Relaxed structures from a DFT study of the reaction MoO2Br2* → MoOBr2* + O* on Mo(110) precovered with 7.1 CH3 per nm²

They can include metastable forms and reference structures, such as a clean host or a free molecule. Learned potentials proposed many of the starting structures, and made any amorphous part.

A slab (C8H24Mo64), relaxed in rev-vdW-DF2 with the first 32 atoms held:
96
Lattice="10.9074 0 0 -3.6358 10.2836 0 0 0 25" pbc="T T F"
Mo 0 0 6
Mo 2.727 0 6
Mo 5.454 0 6
Mo 8.181 0 6
Mo -0.909 2.571 6
Mo 1.818 2.571 6
Mo 4.545 2.571 6
Mo 7.272 2.571 6
Mo -1.818 5.142 6
Mo 0.909 5.142 6
Mo 3.636 5.142 6
Mo 6.363 5.142 6
Mo -2.727 7.713 6
Mo 0 7.713 6
Mo 2.727 7.713 6
Mo 5.454 7.713 6
Mo 0.909 1.285 8.226
Mo 3.636 1.285 8.226
Mo 6.363 1.285 8.226
Mo 9.089 1.285 8.226
Mo 0 3.856 8.226
Mo 2.727 3.856 8.226
Mo 5.454 3.856 8.226
Mo 8.181 3.856 8.226
Mo -0.909 6.427 8.226
Mo 1.818 6.427 8.226
Mo 4.545 6.427 8.226
Mo 7.272 6.427 8.226
Mo -1.818 8.998 8.226
Mo 0.909 8.998 8.226
Mo 3.636 8.998 8.226
Mo 6.363 8.998 8.226
Mo 5.438 0.004 10.437
Mo 1.842 2.56 10.446
Mo 3.629 5.133 10.444
Mo 2.726 7.733 10.449
Mo 8.188 0.006 10.507
Mo 10.897 0.003 10.468
Mo -0.903 2.575 10.478
Mo 4.518 2.565 10.471
Mo 7.268 2.558 10.478
Mo 0.94 5.133 10.466
Mo 6.366 5.129 10.455
Mo 9.093 5.119 10.464
Mo -2.729 7.725 10.457
Mo 0.008 7.705 10.458
Mo 5.466 7.713 10.452
Mo -0.906 10.275 10.46
Mo 4.569 6.483 12.548
Mo 0.864 1.215 12.574
Mo 3.667 1.32 12.642
Mo 6.362 1.305 12.629
Mo 0.007 3.812 12.596
Mo 5.525 3.956 12.595
Mo 1.832 6.354 12.614
Mo 7.305 6.406 12.619
Mo -0.87 6.479 12.606
Mo -1.801 8.964 12.607
Mo 0.913 8.964 12.625
Mo 3.558 8.963 12.595
Mo 9.002 1.231 12.725
Mo 8.265 3.91 12.731
Mo 6.378 8.961 12.722
Mo 2.752 3.856 12.79
C 10.483 0.474 14.423
C 6.904 4.792 14.408
C 4.662 8.004 14.381
C -0.611 8.186 14.382
H 0.608 0.904 14.638
C 7.49 1.239 14.647
C -1.11 3.967 14.611
H 5.822 4.508 14.621
C 2.285 5.253 14.644
H 3.612 1.419 14.746
C 3.26 2.497 14.651
H -0.041 3.628 14.73
H 6.934 5.901 14.674
H 1.934 6.334 14.719
H 4.567 6.925 14.692
H 0.386 8.595 14.729
H 6.362 1.309 14.75
H -0.632 7.132 14.771
H 3.766 8.498 14.841
H 6.961 9.705 14.795
H 5.544 8.357 14.949
H -1.37 8.732 14.989
H -1.19 4.928 15.145
H 7.746 0.324 15.199
H 9.841 0.973 15.165
H 7.833 2.102 15.234
H 2.318 2.512 15.223
H 4.024 3.054 15.218
H 9.264 3.207 15.198
H 7.452 4.326 15.239
H 3.245 5.258 15.185
H 1.552 4.71 15.257
